Relaxed structures from a DFT study of interstitial Au in GaAlAs2 (P-4m2)

They can include metastable forms and reference structures, such as a clean host or a free molecule. Learned potentials proposed many of the starting structures, and made any amorphous part.

A periodic cell (Al12As24AuGa12, net moment 1 μB), relaxed in DD-RSH-CAM:
49
Lattice="-4.0142 -8.0284 -5.6691 4.0142 -8.0284 5.6691 -8.0284 4.0142 5.6691" pbc="T T T"
Al -6.007 -6.074 -2.861
Al -2.053 -9.985 -2.843
Au -4.012 -8.052 -2.764
As -2.022 -12.008 -1.47
As -2.046 -4.08 -1.506
As -6.014 -4.048 -1.469
As -6.21 -8.048 -1.31
As -1.839 -8.025 -1.291
Ga -4.024 -8.034 0.035
Ga -8.022 -4.036 -0.048
Ga -4.012 -4.021 -0.038
As -0.008 -13.954 1.258
As -0.012 -2.15 1.264
As -4.008 -10.062 1.418
As 0.027 -10.065 1.443
As -8.065 -5.989 1.446
As -4.013 -6.003 1.409
As -8.027 -2.041 1.391
As -4.006 -2.035 1.4
As 0.02 -6.022 1.454
Al -6.015 -10.051 2.814
Al -2.003 -10.054 2.821
Al -6.018 -6.017 2.801
Al -2.013 -6.034 2.825
Al -10.054 -2.076 2.782
Al -6.013 -2.042 2.797
Al -1.995 -1.995 2.811
Al 2.009 -6.028 2.865
As -6.014 -12.063 4.197
As 1.974 -8.06 4.211
As -5.985 -8.024 4.176
As -2.009 -8.047 4.219
As -5.978 -4.029 4.227
As -1.973 -4.016 4.211
As -6.037 -0.038 4.184
Ga -8.009 -7.902 5.535
Ga -8.063 -0.167 5.53
Ga -3.972 -4.032 5.641
Ga -4.01 -8.052 5.654
Ga -0.011 -8.058 5.657
Ga 0.018 -4.036 5.66
Ga -7.848 -4.025 5.799
Ga -4.195 -0.016 5.807
As -3.998 -6.041 7.067
As 0.01 -6.049 7.069
As -4.036 -2.065 7.123
Al -5.991 -6.057 8.489
Al -1.994 -6.04 8.473
Ga -4.028 -4.038 11.267

A periodic cell (Al12As24AuGa12, charge -1), relaxed in DD-RSH-CAM:
49
Lattice="-4.0142 -8.0284 -5.6691 4.0142 -8.0284 5.6691 -8.0284 4.0142 5.6691" pbc="T T T"
Al -2.018 -10.017 -2.835
Al -6.036 -6.004 -2.828
Al -2.026 -6.015 -2.808
As -2.012 -11.983 -1.371
As -6.063 -8.011 -1.44
As -2.035 -8.027 -1.418
As -6.049 -3.99 -1.444
As -2.019 -3.995 -1.427
Ga -8.069 -7.957 -0.009
Ga -4.049 -8.006 -0.031
Ga -0.011 -8.012 -0.001
Ga -8.043 -3.968 0.009
Ga -4.035 -4.004 -0.032
Ga -0.012 -4.011 0.015
Ga -3.989 -11.968 0.054
As -0.009 -14.027 1.436
As -0.002 -10.022 1.419
As -8.078 -5.972 1.383
As -4.051 -6.002 1.371
As -0.049 -6.019 1.443
As -4.022 -2.017 1.434
As 0.006 -1.969 1.398
As -4.035 -9.967 1.468
As -8.041 -2.018 1.471
Al -1.999 -10.017 2.83
Al -6.085 -6.005 2.792
Al -6.024 -2.017 2.848
Al -1.998 -1.961 2.809
Al -6.035 -9.971 2.884
Al 1.984 -10.013 2.853
Al -2.08 -6.009 2.867
Al 1.919 -5.958 2.905
As -6.012 -12.007 4.229
As 2.002 -8.001 4.249
As -6.088 -3.996 4.218
As -1.878 -3.921 4.195
As -6.042 -0.005 4.238
As -5.975 -8 4.284
As -1.986 -8.046 4.257
Ga -4.059 -5.493 4.589
Ga -8.013 -12.004 5.654
Ga -3.986 -8.064 5.729
Ga -7.995 -8.014 5.663
Ga 0.006 -8.03 5.688
Au -3.497 -3.665 6.206
As -0.005 -5.999 7.092
As -4.016 -6.07 7.201
As -4.071 -1.624 7.364
Al -1.994 -6.018 8.534

A periodic cell (Al12As24AuGa12, charge +3), relaxed in DD-RSH-CAM:
49
Lattice="-4.0142 -8.0284 -5.6691 4.0142 -8.0284 5.6691 -8.0284 4.0142 5.6691" pbc="T T T"
Al -5.973 -6.076 -2.813
As -1.924 -4.124 -1.471
As -2.01 -12.044 -1.416
As -5.987 -8.047 -1.376
As -2.002 -8.033 -1.427
As -6.026 -4.06 -1.436
Au -2.975 -1.977 -0.479
Ga -3.976 -12.038 0.032
Ga -7.997 -8.052 0.01
Ga -3.975 -8.082 0.006
Ga -4.062 -4.279 -0.032
Ga -8.016 -4.07 -0.013
Ga -11.982 -4.018 -0.001
As -0.027 -14.056 1.398
As 0.018 -10.063 1.397
As -8.033 -6.048 1.436
As -0.027 -6.049 1.406
As -8.05 -2.035 1.373
As -0.001 -2.02 1.428
As -3.978 -10.056 1.481
As -4.007 -6.119 1.528
As -4.043 -2.194 1.723
Al -10.064 -2.096 2.721
Al -6.005 -10.054 2.842
Al -1.946 -10.064 2.834
Al -10.035 -6.029 2.824
Al -6.058 -6.039 2.851
Al -1.974 -6.009 2.855
Al -6.175 -2.018 2.885
Al -1.923 -2.048 2.933
As -5.993 -12.063 4.246
As -6.019 -8.052 4.236
As -2.02 -8.043 4.221
As 2.123 -7.942 4.154
As -1.974 -4.066 4.318
As -6.014 -4.046 4.26
As -5.986 -0.01 4.265
Ga -8.016 -8.045 5.63
Ga -4.021 -8.041 5.636
Ga -0.03 -7.735 5.56
Ga -8.024 -4.032 5.647
Ga -4.011 -4.008 5.669
Ga -7.976 -0.022 5.674
As -3.956 -6.053 7.065
As -3.993 -2.026 7.108
As 0.022 -5.998 7.199
Al -5.97 -6.022 8.363
Al -6.045 -1.897 8.392
Al -2.018 -6.037 8.53

A periodic cell (Al12As24AuGa12, net moment 1 μB), relaxed in HSE06:
49
Lattice="-4.0142 -8.0284 -5.6691 4.0142 -8.0284 5.6691 -8.0284 4.0142 5.6691" pbc="T T T"
Ga -4.005 -8.018 -5.594
Al -1.991 -10.045 -2.796
Al -6.001 -5.999 -2.839
Al -1.989 -6.014 -2.791
As -5.961 -8.001 -1.451
As -1.977 -12.059 -1.405
As -1.991 -8.033 -1.402
As -5.971 -4.015 -1.406
As -1.959 -4.001 -1.391
Ga -8.002 -7.852 -0.124
Ga -3.996 -12.041 -0.004
Ga -3.991 -8.041 0.031
Ga 0.001 -8.038 0.041
Ga -3.972 -4.016 0.016
Ga 0.033 -4.029 0.049
Ga -7.873 -4.01 0.134
As -4.011 -10.057 1.436
As 0.036 -10.045 1.446
As -3.99 -6.026 1.433
As 0.028 -14.017 1.452
As -7.997 -6.027 1.475
As 0.037 -6.038 1.455
As -8.001 -2.003 1.479
As -4.017 -2.046 1.486
As 0.018 -2.018 1.457
Al -6.05 -10.078 2.815
Al -1.984 -10.059 2.831
Al -1.983 -6.025 2.842
Al -5.981 -6.04 2.858
Al -6.008 -2.004 2.893
Al -1.988 -2.007 2.859
As -6.044 -8.076 4.206
As -1.995 -8.054 4.219
As -1.992 -4.019 4.247
As -6.041 0.045 4.233
As -6.048 -4.028 4.261
As -5.887 -12.038 4.393
As 1.88 -8.04 4.395
Ga -4.026 -8.205 5.551
Ga -4.019 -4.018 5.638
Ga -7.999 -8.021 5.684
Ga -0.134 -8.027 5.821
As -4.014 -6.186 6.947
As -4.01 -1.845 6.934
As -0.029 -5.971 7.144
Al -5.973 -6.012 8.523
Al -2.056 -5.976 8.514
Au -4.01 -4.004 8.454
Al -5.968 -2.029 8.523

A periodic cell (Al12As24AuGa12, net moment 1 μB), relaxed in DD-RSH-CAM:
49
Lattice="-4.0142 -8.0284 -5.6691 4.0142 -8.0284 5.6691 -8.0284 4.0142 5.6691" pbc="T T T"
Ga -4.006 -8.019 -5.593
Al -1.991 -10.045 -2.795
Al -6 -5.999 -2.839
Al -1.99 -6.015 -2.792
As -5.96 -8.002 -1.459
As -1.979 -12.059 -1.409
As -1.989 -8.032 -1.408
As -5.972 -4.014 -1.413
As -1.96 -4.003 -1.397
Ga -7.999 -7.851 -0.122
Ga -3.998 -12.041 -0.003
Ga -3.991 -8.038 0.029
Ga 0.001 -8.039 0.043
Ga -3.973 -4.017 0.015
Ga 0.034 -4.026 0.047
Ga -7.873 -4.01 0.134
As -4.009 -10.054 1.439
As -3.991 -6.026 1.439
As 0.027 -14.017 1.456
As 0.035 -10.046 1.452
As -7.998 -6.027 1.482
As 0.035 -6.035 1.459
As -8.002 -2.004 1.485
As -4.019 -2.048 1.491
As 0.018 -2.018 1.465
Al -6.045 -10.074 2.814
Al -1.984 -10.058 2.83
Al -1.984 -6.024 2.842
Al -5.983 -6.037 2.858
Al -6.009 -2.007 2.893
Al -1.99 -2.007 2.858
As -6.042 -8.074 4.2
As -1.994 -8.053 4.212
As -1.992 -4.018 4.24
As -6.038 0.042 4.227
As -6.049 -4.028 4.257
As -5.887 -12.037 4.386
As 1.876 -8.039 4.39
Ga -4.022 -8.205 5.551
Ga -4.019 -4.018 5.638
Ga -7.999 -8.021 5.683
Ga -0.135 -8.027 5.824
As -4.01 -1.845 6.942
As -4.013 -6.187 6.955
As -0.026 -5.97 7.151
Al -5.977 -6.015 8.524
Al -2.051 -5.979 8.515
Au -4.012 -4.005 8.459
Al -5.973 -2.026 8.524

A periodic cell (Al12As24AuGa12, atomic moments summing to 0.6 μB), relaxed in r2SCAN:
49
Lattice="-4.0142 -8.0284 -5.6691 4.0142 -8.0284 5.6691 -8.0284 4.0142 5.6691" pbc="T T T"
Ga -4.036 -8.015 -5.589
Al -2.016 -10.038 -2.795
Al -6.025 -5.989 -2.828
Al -2.024 -6.003 -2.788
As -5.993 -8 -1.452
As -2.004 -12.058 -1.408
As -2.014 -8.023 -1.398
As -6.001 -4.004 -1.402
As -1.997 -3.992 -1.389
Ga -8.033 -7.855 -0.121
Ga -4.017 -12.037 0.002
Ga -0.003 -12.03 0.015
Ga -4.02 -8.032 0.028
Ga -0.023 -8.041 0.048
Ga -4.004 -4.015 0.019
Ga -0.002 -4.022 0.044
Ga -7.909 -4.012 0.129
As -4.046 -10.047 1.433
As -4.01 -6.027 1.44
As -0.003 -14.01 1.453
As 0.009 -10.049 1.451
As -8.022 -6.024 1.473
As 0.011 -6.032 1.453
As -8.034 -2.003 1.48
As -4.047 -2.043 1.487
As -0.006 -2.018 1.461
Al -6.084 -10.076 2.815
Al -2.012 -10.054 2.826
Al -2.004 -6.02 2.85
Al -6.009 -6.032 2.86
Al -6.037 -2 2.892
Al -2.017 -2.009 2.858
As -6.081 -8.074 4.2
As -2.024 -8.053 4.222
As -6.069 0.047 4.233
As -6.075 -4.021 4.262
As -2.016 -4.013 4.256
As -5.923 -12.027 4.393
As 1.844 -8.027 4.412
Ga -4.06 -8.212 5.54
Ga -4.044 -4.023 5.643
Ga -0.169 -8.02 5.83
As -4.035 -6.202 6.938
As -4.037 -1.846 6.938
As -0.051 -5.966 7.153
Au -4.064 -4.03 8.446
Al -5.993 -5.998 8.525
Al -2.091 -5.968 8.516
Al -5.996 -2.032 8.527
